Relaxed structures: F-43m GaP(100) on I-4 ZnAl2Te4(100)

10 cells of GaP(100) on 2 of ZnAl2Te4(100), with [02-1] along [001]; the film is strained by −1.1% and −2.6% in the plane and +1.7% along its normal. The learned potential PET-MAD placed the film on the substrate, for up to three pairs of terminations. DFT then relaxed up to 6 Å on each side of the interface, with the rest of the substrate held and the rest of the film rigid, and the same atoms of each slab alone.

The interface (24 Al, 70 Ga, 70 P, 48 Te and 12 Zn atoms), relaxed in r2SCAN+rVV10:
224
Lattice="0 11.8358 0 -12.012 0 0 0 0 51.2" pbc="T T F"
Te -7.456 7.337 6.51
Te -1.45 7.337 6.51
Te -10.567 10.41 6.594
Te -4.561 10.41 6.594
Al -6.044 8.815 8.015
Al -0.038 8.815 8.015
Zn -8.61 6.426 8.538
Zn -2.604 6.426 8.538
Al -9.418 11.357 8.607
Al -3.412 11.357 8.607
Te -10.584 1.603 9.615
Te -4.578 1.603 9.615
Te -7.423 4.353 9.646
Te -1.417 4.353 9.646
Te -10.53 7.556 9.846
Te -4.524 7.556 9.846
Te -7.498 10.209 9.837
Te -1.492 10.209 9.837
Al -8.997 2.972 11.247
Al -2.991 2.972 11.247
Al -12.007 5.905 11.241
Al -6.001 5.905 11.241
Zn -6.01 0.029 11.255
Zn -0.004 0.029 11.255
Te -7.575 7.488 12.655
Te -1.569 7.488 12.655
Te -10.422 10.266 12.675
Te -4.416 10.266 12.675
Te -7.44 1.57 12.832
Te -1.434 1.57 12.832
Te -10.599 4.348 12.811
Te -4.593 4.348 12.811
Al -9.009 0 14.245
Al -3.003 0 14.245
Zn -9.009 5.918 14.245
Zn -3.003 5.918 14.245
Al -6.006 8.877 14.245
Al 0 8.877 14.245
Te -10.578 1.57 15.658
Te -4.572 1.57 15.658
Te -7.419 4.348 15.678
Te -1.413 4.348 15.678
Te -10.443 7.488 15.835
Te -4.437 7.488 15.835
Te -7.596 10.266 15.814
Te -1.59 10.266 15.814
Zn -6.006 0 17.248
Zn 0 0 17.248
Al -9.009 2.959 17.248
Al -3.003 2.959 17.248
Al -6.006 5.918 17.248
Al 0 5.918 17.248
Te -7.575 7.488 18.661
Te -1.569 7.488 18.661
Te -10.422 10.266 18.681
Te -4.416 10.266 18.681
Te -7.44 1.57 18.838
Te -1.434 1.57 18.838
Te -10.599 4.348 18.817
Te -4.593 4.348 18.817
Al -3.069 0.111 20.25
Zn -9.168 6.024 20.236
Al -0.039 8.944 20.214
Zn -2.969 5.856 20.311
Al -5.894 8.733 20.278
Al -8.884 11.709 20.257
Te -0.998 4.58 21.561
Te -10.712 1.107 21.747
Te -4.164 2.008 21.828
Te -10.322 7.811 21.766
Te -1.851 10.151 21.752
Te -7.201 10.377 21.839
Te -7.869 4.293 21.878
Te -4.589 7.185 22.038
Zn -5.306 0.082 23.095
Al -0.518 6.839 23.124
Al -9.11 2.378 23.311
Zn -0.128 11.268 23.404
Al -2.38 3.54 23.463
Al -6.484 5.864 23.52
Te -1.231 1.509 24.784
P -7.241 7.704 24.827
Te -8.57 11.661 24.793
Te -5.874 3.624 24.881
Te -10.703 5.698 24.887
P -11.813 9.505 24.898
P -2.643 5.376 24.962
P -4.628 11.241 25.168
P -9.763 3.231 25.344
Ga -3.237 0.789 26.392
Ga -0.832 5.532 26.43
Ga -8.816 6.943 26.407
Ga -10.34 10.485 26.413
Ga -6.53 11.605 26.427
Ga -4.068 4.51 26.547
Ga -1.378 9.408 26.537
Ga -11.431 2.192 26.597
Ga -7.819 3.376 26.628
Ga -5.78 7.949 26.567
P -1.204 7.439 27.784
P -9.589 8.693 27.789
P -10.847 0.373 27.904
P -7.165 1.53 27.88
P -3.608 2.639 27.852
P -8.378 5.197 27.932
P -4.803 6.285 27.876
P -6.102 9.816 27.913
P -2.385 11.012 27.877
P -0.096 3.925 27.959
Ga -8.997 0.958 29.233
Ga -10.225 4.536 29.245
Ga -2.988 6.905 29.23
Ga -11.392 8.049 29.175
Ga -4.223 10.383 29.221
Ga -5.4 2.136 29.269
Ga -1.864 3.262 29.293
Ga -6.579 5.712 29.309
Ga -7.866 9.223 29.294
Ga -0.615 11.612 29.297
P -4.804 0.339 30.634
P -9.615 2.74 30.625
P -2.424 5.1 30.629
P -10.822 6.303 30.634
P -3.608 8.645 30.645
P -12.009 9.802 30.626
P -1.213 1.533 30.685
P -6 3.907 30.658
P -7.22 7.471 30.678
P -8.429 11.027 30.652
Ga -3.012 0.954 32.02
Ga -11.42 2.137 32.02
Ga -7.816 3.321 32.02
Ga -4.213 4.504 32.02
Ga -0.609 5.688 32.02
Ga -9.018 6.871 32.02
Ga -5.414 8.055 32.02
Ga -1.81 9.239 32.02
Ga -10.219 10.422 32.02
Ga -6.615 11.606 32.02
P -10.819 0.362 33.41
P -7.215 1.545 33.41
P -3.612 2.729 33.41
P -0.008 3.912 33.41
P -8.417 5.096 33.41
P -4.813 6.279 33.41
P -1.209 7.463 33.41
P -9.618 8.647 33.41
P -6.014 9.83 33.41
P -2.411 11.014 33.41
Ga -9.018 0.954 34.784
Ga -5.414 2.137 34.784
Ga -1.81 3.321 34.784
Ga -10.219 4.504 34.784
Ga -6.615 5.688 34.784
Ga -3.012 6.871 34.784
Ga -11.42 8.055 34.784
Ga -7.816 9.239 34.784
Ga -4.213 10.422 34.784
Ga -0.609 11.606 34.784
P -4.813 0.362 36.175
P -1.209 1.545 36.175
P -9.618 2.729 36.175
P -6.014 3.912 36.175
P -2.411 5.096 36.175
P -10.819 6.279 36.175
P -7.215 7.463 36.175
P -3.612 8.647 36.175
P -0.008 9.83 36.175
P -8.417 11.014 36.175
Ga -3.012 0.954 37.549
Ga -11.42 2.137 37.549
Ga -7.816 3.321 37.549
Ga -4.213 4.504 37.549
Ga -0.609 5.688 37.549
Ga -9.018 6.871 37.549
Ga -5.414 8.055 37.549
Ga -1.81 9.239 37.549
Ga -10.219 10.422 37.549
Ga -6.615 11.606 37.549
P -10.819 0.361 38.917
P -7.211 1.547 38.944
P -3.612 2.728 38.917
P -0.003 3.914 38.944
P -8.417 5.095 38.917
P -4.808 6.281 38.944
P -1.21 7.462 38.917
P -9.613 8.648 38.944
P -6.015 9.83 38.917
P -2.406 11.015 38.944
Ga -9.039 0.951 40.297
Ga -5.391 2.147 40.307
Ga -1.832 3.318 40.297
Ga -10.195 4.514 40.307
Ga -6.637 5.686 40.297
Ga -2.988 6.881 40.307
Ga -11.441 8.053 40.297
Ga -7.793 9.248 40.307
Ga -4.234 10.42 40.297
Ga -0.586 11.615 40.307
P -4.818 0.357 41.716
P -1.21 1.552 41.707
P -9.623 2.724 41.716
P -6.015 3.92 41.707
P -2.416 5.091 41.716
P -10.82 6.287 41.707
P -7.221 7.458 41.716
P -3.613 8.654 41.707
P -0.013 9.825 41.716
P -8.417 11.021 41.707
Ga -6.758 0.179 43.03
Ga -2.877 0.542 43.018
Ga -11.563 2.546 43.03
Ga -7.682 2.909 43.018
Ga -4.355 4.913 43.03
Ga -0.475 5.277 43.018
Ga -9.16 7.28 43.03
Ga -5.28 7.644 43.018
Ga -1.953 9.648 43.03
Ga -10.085 10.011 43.018
P -7.164 1.569 44.728
P -11.969 3.936 44.728
P -4.761 6.304 44.728
P -9.566 8.671 44.728
P -2.359 11.038 44.728

The strained slab of F-43m GaP(100) alone (70 Ga and 70 P atoms), relaxed in r2SCAN+rVV10:
140
Lattice="0 11.8358 0 -12.012 0 0 0 0 33.6" pbc="T T F"
P -4.713 0.42 6.859
P -9.518 2.789 6.857
P -2.31 5.155 6.857
P -7.116 7.524 6.857
P -11.919 9.888 6.858
Ga -3.36 0.881 8.559
Ga -10.883 2.355 8.555
Ga -8.165 3.249 8.558
Ga -3.675 4.722 8.555
Ga -0.957 5.616 8.558
Ga -8.48 7.089 8.555
Ga -5.762 7.982 8.558
Ga -1.273 9.456 8.556
Ga -10.567 10.35 8.559
Ga -6.078 11.823 8.556
P -10.726 0.435 9.889
P -7.12 1.619 9.878
P -3.52 2.802 9.889
P -11.924 3.986 9.878
P -8.324 5.169 9.889
P -4.717 6.352 9.878
P -1.117 7.536 9.889
P -9.522 8.719 9.878
P -5.921 9.902 9.889
P -2.315 11.087 9.879
Ga -8.915 1.009 11.273
Ga -5.326 2.224 11.276
Ga -1.708 3.377 11.272
Ga -10.131 4.591 11.275
Ga -6.513 5.744 11.273
Ga -2.923 6.958 11.276
Ga -11.317 8.111 11.272
Ga -7.728 9.325 11.275
Ga -4.11 10.478 11.273
Ga -0.521 11.692 11.276
P -4.717 0.433 12.656
P -1.114 1.618 12.67
P -9.522 2.8 12.655
P -5.919 3.985 12.67
P -2.315 5.167 12.656
P -10.724 6.352 12.67
P -7.12 7.534 12.656
P -3.517 8.719 12.67
P -11.924 9.901 12.656
P -8.321 11.086 12.67
Ga -2.916 1.025 14.033
Ga -11.324 2.209 14.033
Ga -7.72 3.393 14.033
Ga -4.117 4.576 14.033
Ga -0.513 5.76 14.033
Ga -8.921 6.943 14.033
Ga -5.318 8.127 14.033
Ga -1.714 9.31 14.033
Ga -10.123 10.494 14.033
Ga -6.519 11.678 14.033
P -10.723 0.433 15.423
P -7.119 1.617 15.423
P -3.516 2.801 15.423
P -11.924 3.984 15.423
P -8.321 5.168 15.423
P -4.717 6.351 15.423
P -1.113 7.535 15.423
P -9.522 8.719 15.423
P -5.918 9.902 15.423
P -2.315 11.086 15.423
Ga -8.921 1.025 16.797
Ga -5.318 2.209 16.797
Ga -1.714 3.393 16.797
Ga -10.123 4.576 16.797
Ga -6.519 5.76 16.797
Ga -2.916 6.943 16.797
Ga -11.324 8.127 16.797
Ga -7.72 9.31 16.797
Ga -4.117 10.494 16.797
Ga -0.513 11.678 16.797
P -4.717 0.433 18.188
P -1.113 1.617 18.188
P -9.522 2.801 18.188
P -5.918 3.984 18.188
P -2.315 5.168 18.188
P -10.723 6.351 18.188
P -7.119 7.535 18.188
P -3.516 8.719 18.188
P -11.924 9.902 18.188
P -8.321 11.086 18.188
Ga -2.916 1.025 19.562
Ga -11.324 2.209 19.562
Ga -7.72 3.393 19.562
Ga -4.117 4.576 19.562
Ga -0.513 5.76 19.562
Ga -8.921 6.943 19.562
Ga -5.318 8.127 19.562
Ga -1.714 9.31 19.562
Ga -10.123 10.494 19.562
Ga -6.519 11.678 19.562
P -10.723 0.433 20.93
P -3.516 2.8 20.93
P -8.321 5.167 20.93
P -1.114 7.534 20.93
P -5.919 9.902 20.93
P -7.114 1.619 20.957
P -11.919 3.986 20.957
P -4.712 6.353 20.957
P -9.517 8.72 20.957
P -2.31 11.087 20.957
Ga -8.943 1.023 22.31
Ga -5.295 2.219 22.32
Ga -1.736 3.39 22.31
Ga -10.1 4.586 22.32
Ga -6.541 5.758 22.31
Ga -2.892 6.953 22.32
Ga -11.345 8.125 22.31
Ga -7.697 9.32 22.32
Ga -4.138 10.492 22.31
Ga -0.49 11.687 22.32
P -4.722 0.429 23.729
P -1.114 1.624 23.72
P -9.527 2.796 23.729
P -5.919 3.991 23.72
P -2.32 5.163 23.729
P -10.724 6.359 23.72
P -7.125 7.53 23.729
P -3.517 8.726 23.72
P -11.929 9.897 23.729
P -8.321 11.093 23.72
Ga -6.662 0.251 25.043
Ga -2.781 0.614 25.031
Ga -11.467 2.618 25.043
Ga -7.586 2.981 25.031
Ga -4.259 4.985 25.043
Ga -0.379 5.348 25.031
Ga -9.064 7.352 25.043
Ga -5.184 7.715 25.031
Ga -1.857 9.719 25.043
Ga -9.989 10.083 25.031
P -7.068 1.641 26.742
P -11.873 4.008 26.742
P -4.665 6.375 26.742
P -9.47 8.743 26.742
P -2.263 11.11 26.742

The interface (24 Al, 70 Ga, 70 P, 48 Te and 12 Zn atoms), relaxed in r2SCAN+rVV10:
224
Lattice="0 11.8358 0 -12.012 0 0 0 0 51.2" pbc="T T F"
Te -7.456 7.337 6.699
Te -1.45 7.337 6.699
Te -10.567 10.41 6.782
Te -4.561 10.41 6.782
Al -6.044 8.815 8.204
Al -0.038 8.815 8.204
Zn -8.61 6.426 8.727
Zn -2.604 6.426 8.727
Al -9.418 11.357 8.796
Al -3.412 11.357 8.796
Te -10.584 1.603 9.804
Te -4.578 1.603 9.804
Te -7.423 4.353 9.834
Te -1.417 4.353 9.834
Te -10.53 7.556 10.035
Te -4.524 7.556 10.035
Te -7.498 10.209 10.026
Te -1.492 10.209 10.026
Zn -6.01 0.029 11.444
Zn -0.004 0.029 11.444
Al -8.997 2.972 11.435
Al -2.991 2.972 11.435
Al -12.007 5.905 11.43
Al -6.001 5.905 11.43
Te -7.575 7.488 12.844
Te -1.569 7.488 12.844
Te -10.422 10.266 12.864
Te -4.416 10.266 12.864
Te -7.44 1.57 13.02
Te -1.434 1.57 13.02
Te -10.599 4.348 13
Te -4.593 4.348 13
Al -9.009 0 14.434
Al -3.003 0 14.434
Zn -9.009 5.918 14.434
Zn -3.003 5.918 14.434
Al -6.006 8.877 14.434
Al 0 8.877 14.434
Te -10.578 1.57 15.847
Te -4.572 1.57 15.847
Te -7.419 4.348 15.867
Te -1.413 4.348 15.867
Te -10.443 7.488 16.023
Te -4.437 7.488 16.023
Te -7.596 10.266 16.003
Te -1.59 10.266 16.003
Zn -6.006 0 17.436
Zn 0 0 17.436
Al -9.009 2.959 17.436
Al -3.003 2.959 17.436
Al -6.006 5.918 17.436
Al 0 5.918 17.436
Te -7.575 7.488 18.85
Te -1.569 7.488 18.85
Te -10.422 10.266 18.87
Te -4.416 10.266 18.87
Te -7.44 1.57 19.026
Te -1.434 1.57 19.026
Te -10.599 4.348 19.006
Te -4.593 4.348 19.006
Al -9.054 0.002 20.428
Zn -9.131 6.023 20.423
Zn -2.986 5.974 20.434
Al -6.008 8.874 20.378
Al -0.008 8.887 20.502
Al -2.935 11.773 20.471
Te -7.599 4.252 21.616
Te -10.681 1.539 21.762
Te -4.482 1.589 21.789
Te -1.4 4.47 21.887
Te -7.663 10.14 21.94
Te -4.446 7.583 22.036
Te -10.457 7.515 22.16
Te -1.526 10.287 22.154
Al -5.682 5.439 22.766
Zn -6.383 0.306 22.908
Al -8.956 2.732 23.338
Al -3.077 3.144 23.439
Al -11.891 5.806 23.611
Zn -11.868 0.023 23.669
Te -7.777 1.031 24.884
Te -1.29 2.026 24.89
Te -4.679 4.558 24.888
Te -10.203 4.224 25.032
Ga -10.293 11.539 25.539
Ga -0.751 6.706 25.811
Ga -2.807 1.754 27.01
Ga -8.151 4.558 26.983
Ga -5.464 9.113 27.427
P -8.553 6.657 27.637
P -4.804 7.034 27.61
P -6.12 11.189 27.61
P -7.239 2.6 27.656
P -3.66 3.752 27.69
P -9.896 10.448 27.72
P -2.407 11.507 27.713
P -10.641 0.736 27.758
P -0.32 5.676 27.889
P -1.051 7.815 27.862
Ga -0.695 0.649 29.031
Ga -9.027 2.003 29.049
Ga -5.477 3.22 29.088
Ga -1.938 4.363 29.124
Ga -10.21 5.733 29.068
Ga -6.701 6.763 29.094
Ga -3.14 7.78 29.125
Ga -11.43 9.155 29.05
Ga -7.864 10.454 29.058
Ga -4.256 11.452 29.136
P -1.195 2.544 30.39
P -9.742 3.816 30.376
P -7.295 8.598 30.435
P -8.449 0.304 30.545
P -4.869 1.424 30.484
P -6.094 4.989 30.492
P -10.835 7.421 30.519
P -3.679 9.629 30.486
P -0.098 10.827 30.531
P -2.507 6.088 30.576
Ga -3.038 2.019 31.814
Ga -11.478 3.195 31.83
Ga -7.919 4.366 31.816
Ga -6.632 0.841 31.883
Ga -4.333 5.55 31.897
Ga -0.659 6.757 31.856
Ga -9.026 7.958 31.873
Ga -5.495 9.106 31.855
Ga -1.913 10.272 31.874
Ga -10.278 11.477 31.856
P -2.473 0.237 33.247
P -10.881 1.42 33.247
P -7.278 2.604 33.247
P -3.674 3.787 33.247
P -0.07 4.971 33.247
P -8.479 6.155 33.247
P -4.875 7.338 33.247
P -1.272 8.522 33.247
P -9.68 9.705 33.247
P -6.077 10.889 33.247
Ga -0.671 0.829 34.621
Ga -9.08 2.012 34.621
Ga -5.476 3.196 34.621
Ga -1.873 4.379 34.621
Ga -10.281 5.563 34.621
Ga -6.677 6.747 34.621
Ga -3.074 7.93 34.621
Ga -11.482 9.114 34.621
Ga -7.879 10.297 34.621
Ga -4.275 11.481 34.621
P -8.479 0.237 36.011
P -4.875 1.42 36.011
P -1.272 2.604 36.011
P -9.68 3.787 36.011
P -6.077 4.971 36.011
P -2.473 6.155 36.011
P -10.881 7.338 36.011
P -7.278 8.522 36.011
P -3.674 9.705 36.011
P -0.07 10.889 36.011
Ga -6.677 0.829 37.385
Ga -3.074 2.012 37.385
Ga -11.482 3.196 37.385
Ga -7.879 4.379 37.385
Ga -4.275 5.563 37.385
Ga -0.671 6.747 37.385
Ga -9.08 7.93 37.385
Ga -5.476 9.114 37.385
Ga -1.873 10.297 37.385
Ga -10.281 11.481 37.385
P -2.473 0.237 38.776
P -10.881 1.42 38.776
P -7.278 2.604 38.776
P -3.674 3.787 38.776
P -0.07 4.971 38.776
P -8.479 6.155 38.776
P -4.875 7.338 38.776
P -1.272 8.522 38.776
P -9.68 9.705 38.776
P -6.077 10.889 38.776
Ga -0.674 0.833 40.143
Ga -5.479 3.2 40.143
Ga -10.284 5.567 40.143
Ga -3.077 7.934 40.143
Ga -7.882 10.302 40.143
Ga -9.081 2.017 40.153
Ga -1.874 4.385 40.153
Ga -6.679 6.752 40.153
Ga -11.483 9.119 40.153
Ga -4.276 11.486 40.153
P -8.479 0.234 41.528
P -4.877 1.432 41.53
P -1.272 2.601 41.528
P -9.682 3.799 41.53
P -6.076 4.969 41.528
P -2.475 6.166 41.53
P -10.881 7.336 41.528
P -7.28 8.533 41.53
P -3.674 9.703 41.528
P -0.072 10.9 41.53
Ga -6.679 0.833 42.925
Ga -3.074 2.016 42.928
Ga -11.484 3.2 42.925
Ga -7.879 4.383 42.928
Ga -4.277 5.568 42.925
Ga -0.671 6.75 42.928
Ga -9.082 7.935 42.925
Ga -5.476 9.117 42.928
Ga -1.874 10.302 42.925
Ga -10.281 11.485 42.928
P -2.731 0.154 44.402
P -10.624 1.513 44.399
P -7.536 2.522 44.402
P -3.417 3.88 44.399
P -0.329 4.889 44.402
P -8.222 6.247 44.399
P -5.133 7.256 44.402
P -1.014 8.614 44.399
P -9.938 9.623 44.402
P -5.819 10.981 44.399
Ga -0.671 0.833 44.552
Ga -5.476 3.2 44.552
Ga -10.281 5.568 44.552
Ga -3.073 7.935 44.552
Ga -7.878 10.302 44.552

The strained slab of F-43m GaP(100) alone (70 Ga and 70 P atoms), relaxed in r2SCAN+rVV10:
140
Lattice="0 11.8358 0 -12.012 0 0 0 0 30.24" pbc="T T F"
Ga -3.099 1.994 6.518
Ga -7.905 4.361 6.518
Ga -0.697 6.728 6.518
Ga -5.501 9.096 6.518
Ga -10.306 11.463 6.517
P -10.995 1.68 6.732
P -7.213 2.31 6.733
P -3.788 4.046 6.733
P -0.006 4.677 6.732
P -8.593 6.414 6.733
P -4.81 7.044 6.732
P -1.385 8.781 6.732
P -9.615 9.411 6.732
P -6.19 11.148 6.732
P -2.408 11.778 6.732
Ga -0.695 0.811 8.192
Ga -9.104 1.994 8.198
Ga -5.5 3.178 8.193
Ga -1.896 4.361 8.197
Ga -10.305 5.545 8.193
Ga -6.701 6.728 8.197
Ga -3.098 7.912 8.193
Ga -11.506 9.095 8.197
Ga -7.902 10.28 8.192
Ga -4.298 11.463 8.197
P -8.507 0.216 9.602
P -4.894 1.405 9.602
P -1.3 2.583 9.602
P -9.699 3.773 9.602
P -6.105 4.951 9.602
P -2.492 6.139 9.602
P -10.909 7.318 9.602
P -7.297 8.507 9.602
P -3.702 9.685 9.602
P -0.089 10.874 9.602
Ga -6.7 0.811 10.969
Ga -3.097 1.994 10.976
Ga -11.505 3.178 10.969
Ga -7.902 4.362 10.976
Ga -4.298 5.545 10.969
Ga -0.695 6.729 10.976
Ga -9.103 7.912 10.969
Ga -5.499 9.096 10.976
Ga -1.896 10.28 10.969
Ga -10.304 11.463 10.976
P -2.496 0.219 12.363
P -10.904 1.403 12.363
P -7.301 2.586 12.363
P -3.697 3.77 12.363
P -0.094 4.954 12.363
P -8.502 6.137 12.363
P -4.898 7.321 12.363
P -1.295 8.504 12.363
P -9.703 9.688 12.363
P -6.1 10.871 12.363
Ga -0.695 0.811 13.737
Ga -9.103 1.995 13.737
Ga -5.499 3.178 13.737
Ga -1.896 4.362 13.737
Ga -10.304 5.545 13.737
Ga -6.7 6.729 13.737
Ga -3.097 7.913 13.737
Ga -11.505 9.096 13.737
Ga -7.902 10.28 13.737
Ga -4.298 11.463 13.737
P -8.502 0.219 15.127
P -4.898 1.403 15.127
P -1.295 2.586 15.127
P -9.703 3.77 15.127
P -6.1 4.954 15.127
P -2.496 6.137 15.127
P -10.904 7.321 15.127
P -7.301 8.504 15.127
P -3.697 9.688 15.127
P -0.094 10.871 15.127
Ga -6.7 0.811 16.501
Ga -3.097 1.995 16.501
Ga -11.505 3.178 16.501
Ga -7.902 4.362 16.501
Ga -4.298 5.545 16.501
Ga -0.695 6.729 16.501
Ga -9.103 7.913 16.501
Ga -5.499 9.096 16.501
Ga -1.896 10.28 16.501
Ga -10.304 11.463 16.501
P -2.496 0.219 17.892
P -10.904 1.403 17.892
P -7.301 2.586 17.892
P -3.697 3.77 17.892
P -0.094 4.954 17.892
P -8.502 6.137 17.892
P -4.898 7.321 17.892
P -1.295 8.504 17.892
P -9.703 9.688 17.892
P -6.1 10.871 17.892
Ga -0.697 0.816 19.259
Ga -9.104 2 19.269
Ga -5.502 3.183 19.259
Ga -1.897 4.367 19.269
Ga -10.307 5.55 19.259
Ga -6.702 6.734 19.269
Ga -3.1 7.917 19.259
Ga -11.507 9.101 19.269
Ga -7.905 10.284 19.259
Ga -4.299 11.469 19.269
P -8.502 0.217 20.644
P -4.9 1.414 20.646
P -1.295 2.584 20.644
P -9.705 3.781 20.646
P -6.099 4.951 20.644
P -2.498 6.149 20.646
P -10.904 7.318 20.644
P -7.303 8.516 20.646
P -3.697 9.685 20.644
P -0.096 10.883 20.646
Ga -6.702 0.816 22.041
Ga -3.097 1.998 22.044
Ga -11.507 3.183 22.041
Ga -7.902 4.366 22.044
Ga -4.3 5.55 22.041
Ga -0.695 6.733 22.044
Ga -9.105 7.917 22.041
Ga -5.499 9.1 22.044
Ga -1.897 10.284 22.041
Ga -10.304 11.467 22.044
P -2.754 0.137 23.518
P -10.647 1.495 23.515
P -7.559 2.504 23.518
P -3.44 3.862 23.515
P -0.352 4.871 23.518
P -8.245 6.23 23.515
P -5.157 7.238 23.518
P -1.037 8.597 23.515
P -9.961 9.605 23.518
P -5.842 10.964 23.515
Ga -0.694 0.816 23.668
Ga -5.499 3.183 23.668
Ga -10.304 5.55 23.668
Ga -3.096 7.917 23.668
Ga -7.901 10.284 23.668
